Relaxed structures: Fm-3m Ag(111) on Pnna GeAsSe(001)

15 cells of Ag(111) on 2 of GeAsSe(001), with [31-4] along [100]; the film is strained by −0.2% and −4.0% in the plane and +1.8% along its normal. The learned potential PET-MAD placed the film on the substrate, for up to three pairs of terminations. DFT then relaxed up to 6 Å on each side of the interface, with the rest of the substrate held and the rest of the film rigid, and the same atoms of each slab alone.

The interface (Ag75As32Ge32Se32), relaxed in r2SCAN+rVV10:
171
Lattice="10.1823 0 0 0 10.1889 0 0 0 48" pbc="T T F"
Se 4.739 1.583 7.407
Se 9.83 1.583 7.407
Se 2.9 8.609 7.405
Se 7.992 8.609 7.405
As 2.148 4.232 7.682
As 7.239 4.232 7.682
As 0.402 5.965 7.681
As 5.493 5.965 7.681
Ge 3.823 0 8.889
Ge 8.914 0 8.889
Ge 1.03 2.556 9.081
Ge 6.122 2.556 9.081
Ge 1.521 7.64 9.083
Ge 6.612 7.64 9.083
Ge 3.821 5.096 9.285
Ge 8.912 5.096 9.285
As 2.145 0.879 10.481
As 7.237 0.879 10.481
As 0.406 9.315 10.487
As 5.497 9.315 10.487
Se 4.718 3.491 10.761
Se 9.809 3.491 10.761
Se 2.925 6.698 10.76
Se 8.016 6.698 10.76
Se 2.181 3.502 13.384
Se 7.272 3.502 13.384
Se 0.365 6.687 13.384
Se 5.456 6.687 13.384
As 4.691 0.873 13.619
As 9.783 0.873 13.619
As 2.945 9.316 13.619
As 8.037 9.316 13.619
Ge 1.273 5.094 14.87
Ge 6.364 5.094 14.87
Ge 3.595 2.547 15.045
Ge 8.687 2.547 15.045
Ge 4.041 7.642 15.045
Ge 9.133 7.642 15.045
Ge 1.273 0 15.221
Ge 6.364 0 15.221
As 4.691 4.222 16.471
As 9.783 4.222 16.471
As 2.945 5.967 16.471
As 8.037 5.967 16.471
Se 2.181 1.592 16.706
Se 7.272 1.592 16.706
Se 0.365 8.597 16.706
Se 5.456 8.597 16.706
Se 4.726 1.592 19.305
Se 9.818 1.592 19.305
Se 2.91 8.597 19.305
Se 8.002 8.597 19.305
As 2.146 4.222 19.54
As 7.237 4.222 19.54
As 0.4 5.967 19.54
As 5.491 5.967 19.54
Ge 3.818 0 20.791
Ge 8.909 0 20.791
Ge 1.05 2.547 20.967
Ge 6.141 2.547 20.967
Ge 1.496 7.642 20.967
Ge 6.587 7.642 20.967
Ge 3.818 5.094 21.142
Ge 8.909 5.094 21.142
As 2.146 0.873 22.393
As 7.237 0.873 22.393
As 0.4 9.316 22.393
As 5.491 9.316 22.393
Se 4.726 3.502 22.628
Se 9.818 3.502 22.628
Se 2.91 6.687 22.628
Se 8.002 6.687 22.628
Se 7.282 3.544 25.237
Se 5.439 6.646 25.238
Se 0.362 6.676 25.241
Se 2.175 3.489 25.252
As 4.671 0.858 25.388
As 9.782 0.892 25.404
As 2.94 9.29 25.405
As 8.055 9.319 25.384
Ge 1.268 5.088 26.741
Ge 6.362 5.095 26.777
Ge 3.644 2.545 26.874
Ge 8.706 2.558 26.866
Ge 4.012 7.624 26.87
Ge 9.08 7.625 26.864
Ge 1.268 10.185 26.988
Ge 6.364 10.18 26.957
As 4.686 4.23 28.419
As 9.791 4.221 28.376
As 2.928 5.95 28.372
As 8.039 5.952 28.426
Se 7.206 1.621 28.521
Se 5.519 8.555 28.525
Se 2.253 1.514 28.575
Se 0.299 8.646 28.561
Ag 3.663 0.605 31.004
Ag 5.673 2.634 31.012
Ag 2.976 3.324 31.049
Ag 0.264 3.995 30.992
Ag 7.709 4.65 31.038
Ag 5.036 5.366 31.038
Ag 2.295 6.03 30.997
Ag 9.773 6.702 31.047
Ag 7.071 7.378 31.007
Ag 9.081 9.416 31.013
Ag 0.918 1.267 31.095
Ag 8.419 1.955 31.055
Ag 4.328 8.063 31.059
Ag 1.645 8.757 31.085
Ag 6.374 10.101 31.072
Ag 7.926 0.4 33.413
Ag 5.203 1.088 33.39
Ag 2.493 1.766 33.424
Ag 9.958 2.452 33.404
Ag 7.237 3.121 33.404
Ag 4.527 3.805 33.417
Ag 1.807 4.481 33.38
Ag 9.276 5.156 33.41
Ag 6.563 5.84 33.408
Ag 3.843 6.514 33.4
Ag 1.134 7.188 33.412
Ag 8.597 7.873 33.395
Ag 5.889 8.55 33.417
Ag 3.174 9.242 33.406
Ag 0.449 9.91 33.422
Ag 2.025 0.189 35.783
Ag 9.492 0.868 35.783
Ag 6.776 1.547 35.783
Ag 4.061 2.226 35.783
Ag 1.346 2.906 35.783
Ag 8.813 3.585 35.783
Ag 6.097 4.264 35.783
Ag 3.382 4.944 35.783
Ag 0.667 5.623 35.783
Ag 8.134 6.302 35.783
Ag 5.419 6.981 35.783
Ag 2.703 7.661 35.783
Ag 10.17 8.34 35.783
Ag 7.455 9.019 35.783
Ag 4.74 9.698 35.783
Ag 3.579 0.672 38.166
Ag 0.864 1.352 38.166
Ag 8.331 2.031 38.166
Ag 5.616 2.71 38.166
Ag 2.901 3.389 38.166
Ag 0.185 4.069 38.166
Ag 7.652 4.748 38.166
Ag 4.937 5.427 38.166
Ag 2.222 6.106 38.166
Ag 9.689 6.785 38.166
Ag 6.974 7.465 38.166
Ag 4.258 8.144 38.166
Ag 1.543 8.823 38.166
Ag 9.01 9.503 38.166
Ag 6.295 10.182 38.166
Ag 7.855 0.47 40.579
Ag 5.139 1.149 40.579
Ag 2.424 1.828 40.579
Ag 9.891 2.507 40.579
Ag 7.176 3.187 40.579
Ag 4.461 3.866 40.579
Ag 1.745 4.545 40.579
Ag 9.212 5.224 40.579
Ag 6.497 5.904 40.579
Ag 3.782 6.583 40.579
Ag 1.067 7.262 40.579
Ag 8.534 7.941 40.579
Ag 5.818 8.621 40.579
Ag 3.103 9.3 40.579
Ag 0.388 9.979 40.579

The strained slab of Fm-3m Ag(111) alone (Ag75), relaxed in r2SCAN+rVV10:
75
Lattice="10.1823 0 0 0 10.1889 0 0 0 23.04" pbc="T T F"
Ag 3.639 0.612 6.724
Ag 0.923 1.29 6.725
Ag 8.391 1.969 6.725
Ag 5.675 2.65 6.724
Ag 2.96 3.328 6.724
Ag 0.244 4.008 6.726
Ag 7.713 4.687 6.724
Ag 4.999 5.366 6.725
Ag 2.283 6.043 6.724
Ag 9.749 6.724 6.725
Ag 7.034 7.404 6.723
Ag 4.319 8.081 6.724
Ag 1.603 8.763 6.725
Ag 9.07 9.441 6.725
Ag 6.356 10.121 6.725
Ag 7.914 0.41 9.134
Ag 5.198 1.09 9.134
Ag 2.484 1.767 9.134
Ag 9.952 2.448 9.134
Ag 7.235 3.125 9.133
Ag 4.52 3.808 9.133
Ag 1.805 4.486 9.133
Ag 9.272 5.164 9.134
Ag 6.556 5.843 9.133
Ag 3.84 6.524 9.133
Ag 1.127 7.203 9.134
Ag 8.595 7.882 9.134
Ag 5.879 8.563 9.133
Ag 3.163 9.24 9.133
Ag 0.447 9.919 9.134
Ag 1.999 0.218 11.52
Ag 9.466 0.897 11.52
Ag 6.751 1.577 11.52
Ag 4.035 2.256 11.52
Ag 1.32 2.935 11.52
Ag 8.787 3.615 11.52
Ag 6.072 4.294 11.52
Ag 3.357 4.973 11.52
Ag 0.641 5.652 11.52
Ag 8.108 6.332 11.52
Ag 5.393 7.011 11.52
Ag 2.678 7.69 11.52
Ag 10.145 8.369 11.52
Ag 7.43 9.049 11.52
Ag 4.714 9.728 11.52
Ag 6.269 0.023 13.903
Ag 3.554 0.702 13.903
Ag 0.839 1.381 13.903
Ag 8.306 2.06 13.903
Ag 5.59 2.74 13.903
Ag 2.875 3.419 13.903
Ag 0.16 4.098 13.903
Ag 7.627 4.777 13.903
Ag 4.912 5.457 13.903
Ag 2.196 6.136 13.903
Ag 9.663 6.815 13.903
Ag 6.948 7.494 13.903
Ag 4.233 8.174 13.903
Ag 1.518 8.853 13.903
Ag 8.985 9.532 13.903
Ag 7.829 0.499 16.317
Ag 5.114 1.178 16.317
Ag 2.399 1.858 16.317
Ag 9.866 2.537 16.317
Ag 7.15 3.216 16.317
Ag 4.435 3.895 16.317
Ag 1.72 4.575 16.317
Ag 9.187 5.254 16.317
Ag 6.472 5.933 16.317
Ag 3.756 6.613 16.317
Ag 1.041 7.292 16.317
Ag 8.508 7.971 16.317
Ag 5.793 8.65 16.317
Ag 3.078 9.329 16.317
Ag 0.362 10.009 16.317
